Relaxed surfaces of FeNb2 (I4/mmm)

Miller indices refer to the conventional cell with roughly a = 3.1 Å, c = 9.7 Å. A slab's termination, or an adsorbate's site, needn't be the most stable one. Unless it was free, the lattice is the bulk crystal's, which may come from another functional.

A (103) slab (5 Fe and 10 Nb atoms, net moment 2.3 μB), relaxed in PBEsol:
15
Lattice="3.1066 0 0 -1.5533 6.6459 0 0 0 23.7753" pbc="T T F"
Nb 0 4.34 7.394
Nb 0 0.131 7.469
Fe 1.553 2.2 7.766
Fe 1.553 0.051 9.594
Nb 0 2.219 9.632
Nb 1.553 4.609 9.71
Nb 0 0.059 11.808
Fe 0 4.578 11.888
Nb 1.553 2.452 11.967
Nb 1.553 0.292 14.143
Nb 1.553 4.548 14.065
Fe 0 2.46 14.181
Fe 0 0.312 16.009
Nb 1.553 2.38 16.306
Nb 0 4.817 16.381

A (110) slab (5 Fe and 10 Nb atoms, net moment 3.5 μB), relaxed in PBEsol:
15
Lattice="4.3935 0 0 -2.1967 4.7384 0 0 0 23.5669" pbc="T T F"
Nb 2.197 1.474 7.407
Nb 0 3.264 7.407
Fe 0 0 7.673
Fe 2.197 0 9.575
Nb 0 1.496 9.571
Nb 2.197 3.243 9.571
Fe 0 0 11.783
Nb 2.197 1.482 11.783
Nb 0 3.257 11.783
Fe 2.197 0 13.992
Nb 0 1.496 13.996
Nb 2.197 3.243 13.996
Fe 0 0 15.894
Nb 2.197 1.474 16.16
Nb 0 3.264 16.16

A (101) slab (4 Fe and 8 Nb atoms, net moment 1.5 μB), relaxed in PBEsol:
12
Lattice="3.1066 0 0 -1.5533 4.9865 0 0 0 25.6644" pbc="T T F"
Nb 1.553 0.511 7.501
Fe 1.553 4.133 8.601
Nb 0 2.111 9.247
Nb 0 4.981 10.395
Fe 1.553 3.036 11.273
Nb 0 1.194 12.377
Nb 0 3.94 13.288
Fe 1.553 2.098 14.392
Nb 0 0.154 15.27
Nb 0 3.024 16.418
Fe 1.553 1.001 17.064
Nb 1.553 4.623 18.163

A (102) slab (8 Fe and 16 Nb atoms, net moment 3.6 μB), relaxed in PBEsol:
24
Lattice="3.1066 0 0 0 11.332 0 0 0 24.845" pbc="T T F"
Nb 0 4.593 7.394
Fe 1.553 3.036 8.219
Nb 0 0.981 8.305
Nb 1.553 9.952 8.687
Fe 0 7.982 9.4
Nb 1.553 5.856 9.459
Nb 0 3.499 10.106
Fe 1.553 1.334 10.399
Nb 0 10.631 10.922
Nb 1.553 8.277 11.29
Fe 0 6.209 11.726
Nb 1.553 4.193 12.278
Nb 0 1.733 12.567
Fe 1.553 11.049 13.119
Nb 0 8.981 13.555
Nb 1.553 6.627 13.923
Fe 0 4.592 14.446
Nb 1.553 2.428 14.739
Nb 0 0.07 15.386
Fe 1.553 9.277 15.445
Nb 0 7.306 16.158
Nb 1.553 4.945 16.54
Fe 0 2.89 16.626
Nb 1.553 1.333 17.451

A (112) slab (6 Fe and 12 Nb atoms, net moment 3.8 μB), relaxed in PBEsol:
18
Lattice="4.3935 0 0 0 5.2228 0 0 0 25.9923" pbc="T T F"
Nb 0 3.002 7.593
Fe 2.197 4.16 8.332
Nb 0 0.431 8.587
Nb 2.197 1.953 9.307
Fe 0 3.336 9.991
Nb 2.197 4.672 10.636
Nb 0 1.094 11.343
Fe 2.197 2.422 12.022
Nb 0 3.787 12.631
Nb 2.197 0.191 13.361
Fe 0 1.556 13.97
Nb 2.197 2.884 14.649
Nb 0 4.529 15.356
Fe 2.197 0.642 16.002
Nb 0 2.025 16.686
Nb 2.197 3.547 17.406
Fe 0 5.041 17.66
Nb 2.197 0.976 18.399

A (105) slab (14 Fe and 28 Nb atoms, net moment 8.7 μB), relaxed in PBEsol:
42
Lattice="3.1066 0 0 0 18.1959 0 0 0 26.106" pbc="T T F"
Fe 0 0.192 7.6
Nb 1.553 2.074 7.915
Nb 0 11.114 8.091
Nb 0 4.364 8.547
Nb 1.553 13.38 8.544
Nb 0 8.273 9.202
Fe 0 15.267 9.237
Nb 1.553 17.459 9.244
Fe 1.553 6.257 9.284
Nb 0 1.609 10.161
Nb 1.553 10.693 10.222
Fe 1.553 3.744 10.591
Fe 0 12.825 10.596
Nb 0 5.866 11.137
Nb 1.553 14.952 11.103
Nb 1.553 8.176 11.695
Nb 0 17.271 11.741
Fe 1.553 1.123 12.308
Fe 0 10.227 12.34
Nb 0 3.205 12.673
Nb 1.553 12.32 12.705
Nb 1.553 5.524 13.433
Nb 0 14.606 13.401
Fe 0 7.606 13.798
Fe 1.553 16.698 13.766
Nb 0 0.554 14.411
Nb 1.553 9.655 14.365
Nb 1.553 2.864 14.969
Nb 0 11.973 15.003
Fe 0 4.986 15.515
Fe 1.553 14.101 15.51
Nb 1.553 7.121 15.945
Nb 0 16.233 15.884
Fe 0 2.472 16.822
Nb 1.553 0.457 16.904
Nb 0 9.466 16.862
Fe 1.553 11.659 16.869
Nb 1.553 4.366 17.559
Nb 0 13.545 17.562
Nb 1.553 15.812 18.015
Nb 0 6.655 18.191
Fe 1.553 8.538 18.506

A (116) slab (8 Fe and 16 Nb atoms, net moment 4.8 μB), relaxed in PBEsol:
24
Lattice="4.3935 0 0 0 8.1168 0 0 0 23.9135" pbc="T T F"
Nb 0 3.455 7.523
Nb 0 6.339 7.66
Fe 0 0.862 7.832
Nb 2.197 1.682 8.571
Nb 2.197 4.597 8.768
Fe 2.197 7.13 8.834
Nb 0 0.045 9.977
Fe 0 5.544 9.958
Nb 0 2.873 10.108
Nb 2.197 6.363 11.218
Fe 2.197 3.737 11.29
Nb 2.197 1.104 11.389
Nb 0 4.61 12.525
Fe 0 1.977 12.623
Nb 0 7.468 12.695
Nb 2.197 2.841 13.805
Nb 2.197 5.669 13.936
Fe 2.197 0.17 13.955
Nb 0 1.117 15.145
Fe 0 6.7 15.079
Nb 0 4.032 15.342
Fe 2.197 4.852 16.082
Nb 2.197 7.492 16.253
Nb 2.197 2.259 16.391

A (211) slab (8 Fe and 16 Nb atoms, net moment 3 μB), relaxed in PBEsol:
24
Lattice="5.2228 0 0 2.451 6.3697 0 0 0 25.3469" pbc="T T F"
Nb 4.86 2.345 7.75
Fe 3.284 4.096 8.233
Nb 6.238 5.052 8.3
Nb 3.812 6.281 8.736
Fe 4.34 0.905 9.438
Nb 1.999 2.427 9.546
Nb 4.657 3.618 10.2
Fe 2.359 4.868 10.641
Nb 5.37 6.144 11.11
Nb 0.458 0.939 11.517
Fe 3.372 2.182 11.981
Nb 6.353 3.509 12.42
Nb 3.771 4.685 12.927
Fe 6.753 6.012 13.366
Nb 1.993 0.885 13.83
Nb 4.754 2.05 14.237
Fe 2.543 3.326 14.706
Nb 5.468 4.576 15.147
Nb 2.903 5.767 15.801
Fe 3.334 0.919 15.909
Nb 1.09 1.913 16.611
Nb 3.887 3.142 17.047
Fe 1.618 4.098 17.114
Nb 5.265 5.849 17.597

A (213) slab (9 Fe and 18 Nb atoms, net moment 3.5 μB), relaxed in PBEsol:
27
Lattice="5.2228 0 0 0.9239 6.885 0 0 0 25.0318" pbc="T T F"
Nb 5.873 6.33 7.549
Nb 3.004 3.827 7.572
Fe 4.307 1.786 7.754
Nb 2.053 1.071 8.55
Nb 0.514 3.489 8.643
Fe 4.214 5.59 8.962
Fe 3.305 3.161 9.903
Nb 1.932 5.413 9.95
Nb 4.637 0.875 9.962
Fe 2.39 0.342 11.232
Nb 1.153 2.656 11.237
Nb 4.694 4.964 11.262
Nb 3.796 2.282 12.477
Fe 2.451 4.577 12.516
Nb 1.106 6.873 12.554
Fe 1.588 1.927 13.8
Nb 5.43 4.191 13.77
Nb 3.749 6.499 13.794
Nb 4.564 1.394 15.069
Nb 2.97 3.742 15.082
Fe 1.597 5.994 15.128
Fe 0.688 3.565 16.07
Nb 4.388 5.666 16.389
Nb 1.925 1.199 16.481
Fe 4.893 0.484 17.278
Nb 4.252 2.825 17.483
Nb 1.898 5.327 17.46
